Relaxed crystal structures

CaCe2PN5 (I4/mcm), relaxed in r2SCAN:
{"group": "I4/mcm", "cell": {"a": 6.657, "c": 10.567}, "sites": [["Ca", "4a", 0, 0, 0.25], ["Ce", "8h", 0.1864, 0.6864, 0], ["P", "4b", 0, 0.5, 0.25], ["N", "4c", 0, 0, 0], ["N", "16l", 0.1342, 0.6342, 0.3501]]}
